Relaxed structures from a DFT study of a Si vacancy near the interface of SiO2 on 4H-SiC(11-20)

They can include metastable forms and reference structures, such as a clean host or a free molecule. Learned potentials proposed many of the starting structures, and made any amorphous part.

A periodic cell (C80H4O57Si105, charge +2), relaxed in HSE06:
246
Lattice="10.6618 0 0 0 10.0772 0 0.455 0.5969 26.1351" pbc="T T T"
C 8.08 2.146 0.544
Si 2.755 0.19 0.607
C 2.803 2.109 0.595
C 4.503 7.106 0.638
C 6.377 9.56 0.599
Si 8.089 0.249 0.718
Si 4.545 5.214 0.716
Si 6.268 7.677 0.655
Si 0.997 2.666 0.765
Si 6.318 2.765 0.786
C 0.913 4.564 0.804
Si 9.898 5.38 0.819
C 9.985 7.251 0.799
C 1.04 9.541 0.763
C 6.317 4.645 0.862
Si 1.131 7.701 0.918
Si 5.399 0.17 2.114
Si 8.982 2.75 2.146
Si 0.097 0.204 2.227
Si 3.677 2.69 2.189
Si 3.695 7.766 2.2
C 3.638 9.649 2.183
C 8.988 9.688 2.234
C 0.088 2.089 2.267
C 5.453 2.054 2.282
C 3.687 4.588 2.255
C 8.976 4.672 2.299
Si 1.903 5.177 2.3
Si 8.978 7.825 2.283
Si 7.191 5.291 2.362
C 1.981 7.052 2.399
C 7.082 7.239 2.409
C 6.127 7.92 3.363
Si 8.087 0.147 3.747
Si 2.774 0.19 3.744
C 2.775 2.077 3.738
C 8.099 2.061 3.734
C 4.821 7.233 3.71
C 6.3 9.406 3.67
Si 0.991 2.693 3.796
Si 6.344 2.685 3.804
C 1.005 4.578 3.827
Si 4.615 5.25 3.767
Si 9.899 5.219 3.819
C 9.86 7.121 3.814
Si 1.024 7.741 3.841
C 1.001 9.623 3.763
C 6.36 4.613 3.866
Si 0.122 0.162 5.311
C 5.468 2.023 5.304
C 0.113 2.054 5.326
Si 3.686 2.687 5.28
Si 9.002 2.668 5.304
C 3.709 4.605 5.295
C 9.029 4.582 5.35
Si 1.923 5.208 5.339
C 1.966 7.107 5.326
Si 3.752 7.766 5.279
C 3.67 9.627 5.281
C 8.968 9.593 5.301
Si 5.445 10.187 5.26
Si 7.268 5.151 5.397
Si 9.056 7.722 5.377
Si 2.796 0.176 6.837
C 2.801 2.07 6.82
C 8.129 2.051 6.844
C 4.639 7.089 6.793
C 1.018 9.614 6.841
C 6.37 9.575 6.793
Si 8.132 0.163 6.857
Si 1.02 2.681 6.868
Si 6.355 2.652 6.859
C 1.041 4.571 6.867
C 6.36 4.567 6.888
Si 4.585 5.195 6.855
Si 9.936 5.191 6.889
C 9.939 7.088 6.871
Si 1.069 7.73 6.868
Si 6.393 7.706 6.904
C 5.469 2.044 8.383
C 10.799 2.057 8.402
Si 3.689 2.676 8.376
Si 9.026 2.675 8.4
C 3.708 4.567 8.381
C 9.039 4.562 8.398
Si 1.933 5.195 8.411
Si 7.269 5.182 8.428
C 1.949 7.093 8.385
C 7.29 7.077 8.386
Si 3.721 7.721 8.373
Si 9.059 7.724 8.417
C 3.693 9.604 8.357
C 9.024 9.607 8.377
Si 5.465 10.225 8.379
Si 10.801 10.243 8.398
C 2.8 2.049 9.893
C 8.131 2.053 9.922
Si 6.357 2.67 9.946
C 1.047 4.568 9.938
C 6.373 4.56 9.938
Si 4.6 5.192 9.932
Si 9.937 5.196 9.938
C 4.613 7.087 9.883
C 9.95 7.092 9.923
Si 1.058 7.722 9.938
Si 6.381 7.719 9.931
C 1.027 9.612 9.921
C 6.359 9.604 9.902
Si 2.803 10.235 9.919
Si 8.136 10.238 9.927
Si 1.027 2.68 9.958
Si 3.681 2.67 11.436
C 7.3 7.092 11.436
Si 3.72 7.704 11.429
C 3.691 9.593 11.442
C 9.021 9.611 11.446
C 5.456 2.054 11.473
C 10.786 2.071 11.506
Si 9.017 2.68 11.47
C 3.712 4.553 11.453
C 9.049 4.568 11.453
Si 1.947 5.2 11.483
Si 7.273 5.194 11.476
C 1.949 7.094 11.453
Si 9.071 7.726 11.469
Si 5.453 10.242 11.456
Si 10.796 10.25 11.476
C 2.746 2.026 12.903
C 4.667 7.026 12.887
C 8.097 2.038 12.988
Si 6.343 2.677 13.039
C 1.096 4.613 13.043
C 6.392 4.56 13.015
Si 4.612 5.149 13.007
Si 9.966 5.223 12.975
C 9.971 7.105 12.998
Si 1.09 7.736 13.014
Si 6.399 7.731 12.957
C 1.012 9.612 12.998
C 6.318 9.62 12.976
Si 2.777 10.224 12.987
Si 8.095 10.219 12.987
Si 1.03 2.716 13.067
Si 3.582 2.587 14.432
Si 8.989 2.725 14.441
Si 3.872 7.675 14.391
C 9.049 4.604 14.471
Si 7.3 5.293 14.498
C 2.091 7.2 14.525
C 7.276 7.153 14.496
Si 9.035 7.693 14.527
C 3.727 9.517 14.477
C 9 9.549 14.458
Si 10.707 10.213 14.506
C 5.368 2.034 14.559
C 10.734 2.032 14.591
C 3.737 4.49 14.579
Si 2.008 5.321 14.598
Si 5.456 10.214 14.575
H 8.507 9.928 15.362
H 2.878 2.072 15.622
O 4.773 7.257 15.718
O 0.974 5.05 15.815
O 9.715 6.914 15.841
O 0.574 9.458 15.846
O 3.071 9.472 15.781
O 6.214 9.457 15.817
O 5.479 2.683 15.853
O 6.442 4.998 15.85
Si 10.031 5.306 15.912
O 8.462 2.334 15.954
O 0.339 2.427 15.976
Si 5 4.272 15.988
Si 6.304 7.814 15.973
Si 1.797 8.405 15.958
Si 9.69 2.801 16.938
O 9.612 4.419 17.207
O 1.661 7.62 17.346
O 4.363 4.597 17.417
O 6.934 7.486 17.43
O 9.675 2.07 18.339
Si 1.696 7.805 18.948
Si 7.138 8.121 18.922
Si 4.532 4.292 18.986
O 8.576 8.873 18.99
O 5.823 9.041 19.139
O 3.264 8.058 19.245
O 3.978 2.831 19.297
O 0.589 8.921 19.346
O 6.09 4.348 19.382
O 3.713 10.453 19.629
O 1.359 6.48 19.825
Si 9.297 2.124 19.905
O 3.709 5.341 19.867
Si 4.381 9.034 19.858
Si 9.804 9.219 20.004
O 7.751 2.484 20.144
Si 3.285 1.759 20.248
O 7.169 7.092 20.162
O 1.695 1.995 20.263
O 9.651 0.671 20.465
O 10.151 3.211 20.735
Si 6.862 3.718 20.653
Si 2.432 5.716 20.772
Si 0.974 2.995 21.301
O 1.729 4.414 21.399
O 7.715 4.885 21.358
O 9.71 8.427 21.408
O 4.575 8.664 21.421
Si 7.146 6.368 21.601
O 3.7 1.809 21.811
O 5.811 3.254 21.771
O 2.988 6.619 22.005
O 5.632 6.379 22.19
Si 4.372 7.376 22.366
Si 4.982 2.229 22.665
O 0.992 2.336 22.798
O 8.07 7.03 22.76
Si 8.967 8.368 22.822
O 5.876 0.943 23.006
O 7.986 9.602 23.166
Si 7.171 0.685 23.919
O 4.337 7.894 23.906
O 8.051 2.048 23.973
O 10.092 8.279 24.003
O 4.518 2.915 24.052
O 10.019 3.8 24.081
Si 0.838 3.16 24.164
O 2.196 4.054 24.375
O 7.566 4.585 24.495
Si 8.626 3.328 24.759
Si 3.619 3.688 25.115
Si 3.889 8.37 25.353
Si 10.259 8.992 25.423
O 6.453 10.489 25.389
O 4.303 5.109 25.549
Si 7.769 5.813 25.55
O 3.821 10.005 25.486
O 0.745 2.476 25.644
O 7.482 7.447 25.571
O 0.929 9.958 25.566
O 9.12 10.134 25.557
O 9.372 5.661 25.716
O 2.414 7.762 25.738
H 5.982 2.934 25.767
H 1.876 5.556 26.056

A periodic cell (C80H4O57Si105, charge +1, net moment 1 μB), relaxed in HSE06:
246
Lattice="10.6618 0 0 0 10.0772 0 0.455 0.5969 26.1351" pbc="T T T"
Si 2.758 0.186 0.62
C 2.801 2.11 0.6
C 8.078 2.149 0.551
C 4.505 7.111 0.646
C 6.373 9.567 0.606
Si 8.079 0.245 0.729
Si 4.547 5.226 0.731
Si 6.286 7.673 0.683
Si 0.997 2.665 0.777
Si 6.314 2.776 0.797
C 0.91 4.561 0.808
Si 9.895 5.38 0.825
C 9.982 7.251 0.798
C 1.039 9.541 0.766
C 6.319 4.651 0.872
Si 1.127 7.699 0.922
Si 5.409 0.177 2.139
Si 0.093 0.197 2.233
Si 3.679 2.701 2.195
Si 8.984 2.75 2.153
Si 3.704 7.758 2.23
C 3.637 9.652 2.184
C 8.984 9.684 2.242
C 0.089 2.083 2.274
C 5.444 2.073 2.283
C 3.682 4.593 2.265
C 8.982 4.663 2.304
Si 1.901 5.183 2.305
Si 8.96 7.812 2.285
Si 7.203 5.311 2.368
C 1.965 7.054 2.396
C 7.102 7.232 2.369
C 6.147 7.922 3.396
Si 2.781 0.184 3.742
C 2.776 2.075 3.744
C 8.098 2.067 3.738
C 4.773 7.224 3.706
C 6.295 9.456 3.653
Si 8.067 0.148 3.753
Si 0.994 2.689 3.799
Si 6.341 2.698 3.803
C 1.005 4.573 3.833
Si 9.899 5.217 3.821
Si 4.611 5.273 3.779
C 9.86 7.118 3.82
Si 1.023 7.735 3.841
C 1.003 9.619 3.768
C 6.359 4.625 3.871
Si 5.462 10.187 5.243
Si 0.121 0.155 5.31
C 0.111 2.05 5.331
C 5.469 2.026 5.309
Si 3.688 2.684 5.281
Si 9 2.668 5.301
C 3.707 4.594 5.304
Si 1.926 5.204 5.339
C 1.965 7.102 5.332
Si 3.762 7.748 5.265
C 3.68 9.62 5.282
C 8.971 9.589 5.304
C 9.027 4.58 5.355
Si 7.265 5.17 5.401
Si 9.053 7.718 5.376
Si 2.804 0.166 6.828
C 8.129 2.046 6.847
C 2.802 2.061 6.824
C 4.643 7.084 6.8
C 1.023 9.608 6.843
C 6.374 9.564 6.792
Si 8.132 0.157 6.852
Si 6.355 2.65 6.854
Si 1.022 2.675 6.865
C 1.042 4.565 6.872
C 6.362 4.56 6.894
Si 4.587 5.189 6.853
Si 9.936 5.187 6.886
C 9.941 7.084 6.874
Si 1.071 7.724 6.864
Si 6.41 7.686 6.876
C 5.471 2.035 8.384
C 10.801 2.051 8.404
Si 3.691 2.668 8.371
Si 9.027 2.669 8.395
C 3.709 4.559 8.386
C 9.041 4.557 8.401
Si 1.935 5.189 8.408
Si 7.27 5.178 8.425
C 1.953 7.087 8.387
C 7.292 7.072 8.388
Si 3.729 7.713 8.364
Si 9.06 7.717 8.413
C 3.697 9.597 8.358
C 9.027 9.602 8.379
Si 5.471 10.213 8.367
Si 10.804 10.236 8.393
C 2.802 2.042 9.894
C 8.132 2.046 9.923
Si 6.357 2.663 9.94
C 1.049 4.562 9.94
C 6.375 4.553 9.94
Si 4.602 5.186 9.928
Si 9.939 5.19 9.933
C 4.615 7.08 9.885
C 9.953 7.086 9.925
Si 1.062 7.716 9.932
Si 6.384 7.712 9.922
C 1.03 9.606 9.922
C 6.362 9.598 9.903
Si 2.807 10.227 9.912
Si 8.138 10.231 9.921
Si 1.029 2.673 9.953
Si 3.682 2.664 11.431
C 7.302 7.087 11.437
Si 3.724 7.697 11.424
C 3.694 9.587 11.442
C 9.023 9.606 11.447
Si 5.456 10.235 11.449
C 5.458 2.048 11.473
C 10.788 2.065 11.506
Si 9.018 2.675 11.465
C 3.714 4.547 11.454
C 9.051 4.563 11.454
Si 1.949 5.194 11.479
Si 7.275 5.188 11.472
C 1.952 7.088 11.454
Si 9.073 7.72 11.464
Si 10.798 10.244 11.471
C 2.748 2.02 12.903
C 4.669 7.021 12.887
C 8.098 2.032 12.988
Si 6.344 2.671 13.034
C 1.098 4.608 13.043
C 6.394 4.555 13.015
Si 4.614 5.143 13.003
Si 9.968 5.217 12.97
C 9.974 7.099 12.997
Si 1.093 7.73 13.01
Si 6.401 7.725 12.952
C 1.014 9.606 12.998
C 6.32 9.615 12.974
Si 2.78 10.218 12.982
Si 8.098 10.213 12.982
Si 1.031 2.71 13.063
Si 3.583 2.582 14.428
Si 8.991 2.72 14.437
Si 3.875 7.67 14.388
C 9.051 4.599 14.47
Si 7.301 5.288 14.495
C 7.278 7.148 14.495
C 2.094 7.195 14.525
Si 9.037 7.689 14.523
C 3.728 9.512 14.474
C 9.002 9.544 14.456
Si 10.71 10.208 14.501
C 5.37 2.029 14.557
C 10.735 2.028 14.589
C 3.739 4.485 14.578
Si 2.01 5.316 14.594
Si 5.458 10.21 14.569
H 8.51 9.923 15.36
H 2.883 2.07 15.621
O 4.774 7.255 15.718
O 0.976 5.046 15.814
O 6.443 4.995 15.85
O 9.717 6.91 15.84
O 0.576 9.456 15.844
O 3.072 9.469 15.779
O 6.215 9.455 15.815
O 5.484 2.679 15.851
Si 10.033 5.303 15.907
O 8.464 2.331 15.953
O 0.34 2.423 15.976
Si 5.002 4.267 15.984
Si 6.306 7.812 15.969
Si 1.798 8.402 15.954
Si 9.691 2.799 16.936
O 9.615 4.418 17.205
O 1.66 7.622 17.347
O 4.364 4.592 17.413
O 6.937 7.488 17.428
O 9.674 2.073 18.339
Si 1.691 7.814 18.949
Si 7.136 8.121 18.922
Si 4.53 4.3 18.986
O 8.57 8.879 18.994
O 5.82 9.038 19.137
O 3.254 8.083 19.244
O 3.954 2.852 19.309
O 0.579 8.925 19.341
O 6.089 4.344 19.377
O 3.736 10.473 19.629
O 1.36 6.488 19.824
Si 9.299 2.133 19.907
O 3.717 5.369 19.853
Si 4.381 9.044 19.863
Si 9.798 9.225 20.011
O 7.754 2.493 20.143
O 7.165 7.088 20.155
Si 3.285 1.766 20.263
O 1.691 1.981 20.276
O 9.649 0.679 20.463
O 10.158 3.221 20.729
Si 6.857 3.722 20.656
Si 2.44 5.725 20.768
Si 0.977 2.997 21.308
O 1.746 4.411 21.378
O 7.709 4.891 21.356
O 9.709 8.438 21.413
O 4.571 8.67 21.423
Si 7.142 6.375 21.603
O 3.7 1.812 21.822
O 5.798 3.259 21.762
O 2.989 6.627 22.001
O 5.627 6.388 22.185
Si 4.369 7.386 22.38
Si 4.982 2.237 22.679
O 8.07 7.043 22.747
O 0.989 2.349 22.803
Si 8.963 8.382 22.833
O 5.884 0.957 23.007
O 7.982 9.617 23.16
Si 7.174 0.697 23.936
O 4.329 7.903 23.911
O 8.053 2.061 23.973
O 10.089 8.29 24.004
O 4.516 2.932 24.053
O 10.017 3.806 24.084
Si 0.836 3.169 24.178
O 2.199 4.057 24.375
O 7.566 4.595 24.496
Si 8.623 3.338 24.777
Si 3.619 3.695 25.133
Si 3.896 8.372 25.374
Si 10.252 8.996 25.436
O 6.449 10.504 25.393
O 7.457 7.449 25.541
O 3.817 10.009 25.487
O 0.744 2.48 25.649
O 4.303 5.114 25.559
Si 7.758 5.825 25.558
O 0.921 9.964 25.569
O 9.114 10.141 25.556
O 9.364 5.662 25.723
O 2.413 7.766 25.738
H 5.987 2.946 25.77
H 1.877 5.556 26.064

A periodic cell (C80H4O57Si105, charge +1, net moment 1 μB), relaxed in HSE06:
246
Lattice="10.6618 0 0 0 10.0772 0 0.455 0.5969 26.1351" pbc="T T T"
C 8.117 2.08 0.544
Si 2.828 0.148 0.643
C 2.847 2.068 0.606
Si 8.148 0.184 0.726
Si 4.588 5.165 0.735
C 4.629 7.055 0.709
C 10.113 7.191 0.725
Si 6.435 7.524 0.668
C 6.476 9.448 0.673
Si 1.043 2.616 0.778
Si 6.345 2.672 0.79
C 0.97 4.514 0.797
C 6.356 4.564 0.8
Si 9.963 5.319 0.78
C 1.103 9.498 0.76
Si 1.253 7.658 0.915
Si 9.013 2.7 2.147
Si 5.47 0.063 2.22
Si 0.137 0.155 2.232
Si 3.717 2.653 2.208
Si 9.156 7.763 2.192
C 3.685 9.61 2.214
C 9 9.614 2.248
C 0.114 2.042 2.266
C 5.483 1.98 2.283
C 3.721 4.557 2.267
C 9.039 4.624 2.262
Si 1.941 5.152 2.31
Si 7.268 5.208 2.264
Si 3.806 7.725 2.305
C 2.052 7.026 2.415
C 8.113 2.049 3.719
C 2.789 2.064 3.745
Si 8.09 0.128 3.789
Si 2.801 0.173 3.765
Si 1.006 2.679 3.803
Si 6.355 2.684 3.781
C 1.016 4.563 3.821
C 6.371 4.612 3.778
Si 9.911 5.206 3.813
Si 4.621 5.258 3.802
C 9.882 7.107 3.766
C 4.785 7.208 3.847
Si 1.046 7.727 3.83
C 6.326 9.411 3.8
C 1.024 9.611 3.769
C 6.16 7.885 4.149
C 7.107 7.215 5.191
Si 0.119 0.182 5.316
Si 5.445 0.171 5.312
C 0.11 2.074 5.324
C 5.46 2.079 5.306
Si 3.679 2.706 5.294
Si 8.994 2.699 5.295
C 3.694 4.606 5.309
C 8.988 4.608 5.318
Si 1.91 5.214 5.345
Si 7.208 5.274 5.308
Si 3.694 7.757 5.339
Si 8.95 7.762 5.286
C 3.67 9.636 5.311
C 9.004 9.636 5.309
C 1.909 7.11 5.35
C 2.781 2.089 6.828
C 8.111 2.086 6.835
C 6.342 4.613 6.843
C 9.858 7.122 6.817
C 1.001 9.634 6.849
C 6.332 9.645 6.847
Si 2.777 0.193 6.85
Si 8.109 0.193 6.853
Si 1.001 2.706 6.866
Si 6.338 2.715 6.854
C 1.006 4.595 6.865
Si 4.564 5.232 6.865
Si 9.888 5.226 6.856
C 4.56 7.125 6.859
Si 0.993 7.745 6.865
Si 6.321 7.765 6.852
Si 5.44 0.198 8.389
Si 10.772 0.192 8.395
C 5.443 2.093 8.385
C 10.773 2.085 8.401
Si 3.664 2.71 8.378
Si 8.998 2.71 8.387
C 3.671 4.597 8.387
C 9.005 4.598 8.383
Si 1.895 5.228 8.406
Si 7.231 5.231 8.39
C 1.887 7.124 8.391
C 7.231 7.125 8.365
Si 3.665 7.75 8.387
Si 9.001 7.75 8.381
C 3.665 9.638 8.38
C 8.997 9.638 8.378
C 2.77 2.08 9.899
C 8.103 2.086 9.918
Si 6.328 2.711 9.936
C 1.012 4.597 9.938
C 6.343 4.6 9.922
Si 4.567 5.226 9.928
Si 9.9 5.229 9.919
C 4.569 7.119 9.897
C 9.902 7.124 9.906
Si 6.344 7.75 9.91
Si 1.01 7.751 9.932
C 0.995 9.642 9.928
C 6.328 9.64 9.915
Si 2.772 10.265 9.923
Si 8.105 10.268 9.92
Si 0.997 2.71 9.951
Si 3.652 2.701 11.433
C 9.017 4.599 11.446
C 7.262 7.126 11.43
Si 3.686 7.734 11.43
C 8.99 9.642 11.447
C 5.429 2.088 11.472
C 10.756 2.1 11.505
Si 8.986 2.711 11.461
C 3.68 4.583 11.456
Si 1.914 5.23 11.476
Si 7.241 5.229 11.459
C 1.912 7.124 11.452
Si 9.032 7.755 11.452
C 3.661 9.624 11.452
Si 5.425 10.273 11.455
Si 10.765 10.279 11.474
C 2.719 2.055 12.906
C 4.635 7.056 12.892
Si 6.368 7.76 12.947
C 8.069 2.067 12.988
Si 6.315 2.707 13.032
C 1.066 4.641 13.042
C 6.363 4.59 13.008
Si 4.583 5.179 13.003
Si 9.935 5.251 12.963
C 9.939 7.133 12.99
Si 1.058 7.764 13.008
C 0.983 9.64 13.002
C 6.289 9.65 12.981
Si 8.068 10.247 12.982
Si 2.749 10.253 12.988
Si 1.001 2.743 13.057
Si 3.555 2.615 14.43
Si 8.965 2.75 14.437
Si 3.846 7.704 14.392
C 9.021 4.63 14.468
Si 7.271 5.322 14.487
C 2.063 7.228 14.524
C 7.247 7.181 14.49
Si 9.006 7.721 14.516
C 3.699 9.546 14.482
C 8.973 9.577 14.459
Si 10.683 10.236 14.507
C 5.343 2.062 14.557
C 10.71 2.058 14.583
C 3.711 4.518 14.586
Si 1.979 5.349 14.591
Si 5.43 10.242 14.573
H 8.479 9.952 15.362
H 2.863 2.1 15.627
O 4.747 7.288 15.725
O 6.417 5.03 15.846
O 0.946 5.084 15.814
O 9.685 6.943 15.836
O 3.044 9.499 15.788
O 6.187 9.486 15.822
O 5.464 2.711 15.851
Si 10.002 5.336 15.902
O 0.547 9.477 15.854
O 8.454 2.359 15.962
O 0.333 2.463 15.963
Si 4.979 4.296 15.985
Si 6.281 7.842 15.964
Si 1.774 8.427 15.956
Si 9.691 2.832 16.928
O 9.595 4.448 17.205
O 1.676 7.631 17.348
O 4.368 4.602 17.435
O 6.926 7.511 17.421
O 9.727 2.095 18.328
Si 1.745 7.789 18.95
Si 7.17 8.118 18.914
Si 4.555 4.258 18.992
O 8.616 8.858 18.974
O 3.324 8.014 19.235
O 5.868 9.048 19.178
O 4.04 2.776 19.282
O 6.109 4.317 19.398
O 0.642 8.907 19.354
O 3.703 10.408 19.65
O 1.411 6.475 19.847
Si 9.344 2.116 19.89
O 3.728 5.276 19.906
Si 4.414 9.008 19.874
Si 9.846 9.205 19.988
O 7.793 2.454 20.113
O 7.216 7.065 20.136
Si 3.326 1.736 20.254
O 1.744 2.017 20.262
O 9.703 0.66 20.436
Si 6.899 3.672 20.65
O 10.183 3.191 20.75
Si 2.468 5.702 20.808
Si 1.008 2.986 21.318
O 7.757 4.847 21.332
O 1.732 4.42 21.442
O 9.741 8.419 21.39
O 4.606 8.64 21.437
Si 7.201 6.333 21.573
O 3.755 1.783 21.811
O 5.897 3.167 21.792
O 3.049 6.597 22.037
O 5.692 6.356 22.172
Si 4.438 7.354 22.395
Si 5.029 2.177 22.693
O 8.151 6.969 22.724
O 1.046 2.29 22.796
Si 9.014 8.326 22.811
O 5.874 0.87 23.084
O 7.997 9.525 23.169
O 4.461 7.868 23.934
Si 7.185 0.58 23.969
O 8.062 1.942 24.015
O 10.165 8.262 23.964
O 4.557 2.9 24.052
O 10.047 3.699 24.074
Si 0.882 3.099 24.175
O 2.232 4.003 24.378
O 7.621 4.492 24.45
Si 8.66 3.232 24.77
Si 3.655 3.652 25.134
Si 4.039 8.345 25.399
Si 10.361 8.96 25.391
O 6.511 10.29 25.445
Si 7.811 5.73 25.489
O 7.498 7.357 25.455
O 1.024 9.924 25.541
O 3.91 9.975 25.519
O 4.331 5.078 25.558
O 9.2 10.075 25.564
O 0.789 2.424 25.654
O 9.416 5.613 25.686
H 6.025 2.84 25.756
O 2.564 7.721 25.755
H 1.95 5.501 26.058

A periodic cell (C80H4O57Si105, net moment 2 μB), relaxed in HSE06:
246
Lattice="10.6618 0 0 0 10.0772 0 0.455 0.5969 26.1351" pbc="T T T"
Si 2.747 0.177 0.63
C 2.788 2.103 0.604
C 8.068 2.142 0.557
C 4.489 7.102 0.65
C 6.365 9.552 0.615
Si 8.069 0.236 0.743
Si 4.533 5.217 0.739
Si 6.274 7.659 0.694
Si 0.984 2.66 0.79
Si 6.3 2.764 0.806
C 0.894 4.556 0.814
Si 9.878 5.375 0.842
C 9.965 7.246 0.814
C 1.027 9.535 0.776
C 6.303 4.64 0.874
Si 1.11 7.693 0.938
Si 0.084 0.191 2.248
Si 5.402 0.159 2.151
Si 3.67 2.691 2.202
Si 8.973 2.749 2.169
Si 3.685 7.746 2.242
C 3.628 9.64 2.188
C 8.976 9.678 2.249
C 5.431 2.049 2.28
C 0.079 2.079 2.283
C 3.664 4.585 2.265
C 8.969 4.66 2.315
Si 1.884 5.18 2.315
Si 8.944 7.802 2.317
Si 7.186 5.294 2.383
C 1.941 7.05 2.41
C 7.088 7.218 2.373
C 6.139 7.905 3.407
C 2.768 2.071 3.747
C 8.09 2.064 3.741
C 4.762 7.212 3.701
C 6.295 9.444 3.664
Si 2.775 0.176 3.751
Si 8.071 0.151 3.769
Si 0.987 2.695 3.809
Si 6.328 2.683 3.801
C 0.988 4.58 3.839
Si 9.871 5.23 3.847
Si 4.606 5.258 3.78
C 0.999 9.617 3.774
C 6.333 4.574 3.854
C 9.806 7.13 3.87
Si 0.985 7.731 3.867
Si 0.123 0.17 5.315
C 5.463 2.018 5.31
C 0.12 2.057 5.337
Si 3.689 2.682 5.284
Si 9.001 2.671 5.309
C 3.702 4.59 5.306
Si 1.922 5.206 5.343
C 1.967 7.101 5.335
Si 3.773 7.738 5.271
C 3.681 9.614 5.283
C 9 9.644 5.309
Si 5.464 10.184 5.257
C 9.016 4.56 5.361
Si 7.227 5.144 5.395
Si 8.932 7.769 5.452
Si 2.808 0.162 6.828
Si 8.134 0.173 6.849
C 2.804 2.059 6.827
Si 4.606 5.196 6.845
C 4.706 7.089 6.774
Si 6.556 7.694 6.763
C 1.029 9.609 6.845
C 6.375 9.59 6.804
C 8.131 2.054 6.856
Si 6.351 2.638 6.863
Si 1.026 2.68 6.865
C 6.349 4.513 6.907
C 1.039 4.567 6.874
Si 9.927 5.195 6.876
C 9.95 7.088 6.878
Si 1.067 7.721 6.862
Si 3.767 7.708 8.334
C 5.468 2.025 8.397
C 10.804 2.05 8.405
Si 3.699 2.67 8.367
Si 9.03 2.673 8.392
C 3.713 4.563 8.381
C 9.044 4.556 8.401
Si 1.942 5.194 8.399
Si 7.269 5.175 8.406
C 1.976 7.089 8.378
C 7.305 7.065 8.373
Si 9.067 7.708 8.406
C 3.706 9.592 8.355
C 9.033 9.6 8.378
Si 0.146 10.235 8.387
Si 5.479 10.209 8.358
C 2.807 2.04 9.893
C 8.137 2.044 9.924
Si 1.035 2.673 9.945
Si 6.361 2.661 9.933
C 6.382 4.55 9.938
C 1.056 4.561 9.938
Si 4.611 5.185 9.915
Si 9.944 5.191 9.923
C 4.629 7.078 9.877
C 9.97 7.086 9.926
Si 1.079 7.714 9.919
Si 6.4 7.704 9.893
C 1.039 9.605 9.92
C 6.371 9.592 9.9
Si 2.817 10.223 9.9
Si 8.144 10.228 9.912
Si 3.69 2.661 11.423
C 3.722 4.544 11.45
C 1.965 7.087 11.449
C 7.313 7.085 11.427
Si 3.737 7.695 11.408
C 3.703 9.584 11.437
C 9.032 9.604 11.444
Si 5.466 10.23 11.437
C 5.464 2.044 11.473
C 10.794 2.064 11.505
Si 9.024 2.673 11.457
C 9.059 4.561 11.451
Si 1.957 5.193 11.469
Si 7.283 5.187 11.46
Si 9.084 7.718 11.453
Si 10.807 10.241 11.462
C 2.755 2.018 12.9
C 4.679 7.019 12.88
Si 6.413 7.722 12.937
C 8.105 2.03 12.985
Si 6.351 2.669 13.027
C 1.106 4.606 13.039
C 6.403 4.553 13.011
Si 4.623 5.142 12.992
Si 9.976 5.215 12.961
C 9.984 7.097 12.995
Si 1.103 7.728 12.999
C 1.024 9.604 12.994
C 6.329 9.612 12.97
Si 2.79 10.215 12.972
Si 8.107 10.21 12.973
Si 1.038 2.708 13.055
Si 3.591 2.58 14.419
Si 8.998 2.718 14.43
Si 3.885 7.668 14.376
C 9.059 4.598 14.466
Si 7.308 5.287 14.487
C 7.287 7.147 14.489
C 2.103 7.193 14.52
Si 9.047 7.687 14.514
C 3.738 9.509 14.468
C 9.011 9.542 14.452
Si 10.719 10.205 14.493
C 5.377 2.027 14.552
C 10.741 2.026 14.585
C 3.748 4.483 14.573
Si 2.017 5.313 14.584
Si 5.467 10.207 14.558
H 8.519 9.921 15.355
H 2.896 2.072 15.618
O 4.782 7.255 15.713
O 5.495 2.678 15.848
O 0.985 5.047 15.81
O 6.452 4.995 15.847
O 9.723 6.909 15.838
O 0.585 9.455 15.841
O 3.081 9.468 15.774
O 6.222 9.454 15.811
O 8.47 2.332 15.95
Si 10.041 5.303 15.897
Si 1.808 8.401 15.943
O 0.348 2.419 15.976
Si 5.01 4.265 15.973
Si 6.314 7.811 15.958
Si 9.697 2.801 16.928
O 9.626 4.419 17.201
O 1.668 7.627 17.342
O 4.374 4.586 17.408
O 6.938 7.49 17.425
O 9.672 2.079 18.336
Si 1.69 7.811 18.942
Si 7.133 8.115 18.92
Si 4.532 4.296 18.979
O 8.567 8.873 19.004
O 5.819 9.034 19.141
O 3.251 8.085 19.25
O 3.94 2.855 19.31
O 0.575 8.916 19.343
O 6.089 4.328 19.377
O 3.742 10.474 19.629
O 3.724 5.372 19.844
O 1.363 6.479 19.812
Si 9.302 2.134 19.904
Si 4.38 9.042 19.869
Si 9.797 9.221 20.018
O 7.158 7.076 20.149
O 7.757 2.489 20.151
Si 3.284 1.764 20.267
O 1.689 1.969 20.284
O 9.654 0.68 20.457
O 10.162 3.221 20.725
Si 6.854 3.715 20.663
Si 2.445 5.721 20.759
Si 0.978 2.992 21.312
O 1.755 4.403 21.365
O 7.702 4.888 21.358
O 9.713 8.444 21.424
O 4.566 8.67 21.428
Si 7.136 6.374 21.604
O 3.701 1.807 21.823
O 5.793 3.252 21.765
O 2.985 6.625 21.992
O 5.621 6.391 22.185
Si 4.361 7.387 22.389
Si 4.98 2.232 22.691
O 8.068 7.045 22.738
O 0.984 2.351 22.806
Si 8.959 8.384 22.844
O 5.882 0.954 23.015
O 7.973 9.617 23.158
O 4.308 7.899 23.915
Si 7.17 0.694 23.953
O 8.046 2.059 23.976
O 10.078 8.288 24.017
O 4.504 2.931 24.055
O 10.007 3.798 24.085
Si 0.826 3.168 24.188
O 2.191 4.053 24.372
O 7.561 4.591 24.496
Si 8.615 3.334 24.793
Si 3.607 3.688 25.145
Si 3.88 8.365 25.388
O 6.44 10.496 25.4
O 7.44 7.438 25.541
Si 10.235 8.99 25.457
O 3.803 10.003 25.489
O 4.291 5.11 25.559
Si 7.745 5.814 25.571
O 0.902 9.961 25.579
O 9.095 10.137 25.557
O 0.735 2.477 25.654
O 9.352 5.655 25.732
O 2.395 7.764 25.745
H 5.981 2.941 25.77
H 1.86 5.553 26.071
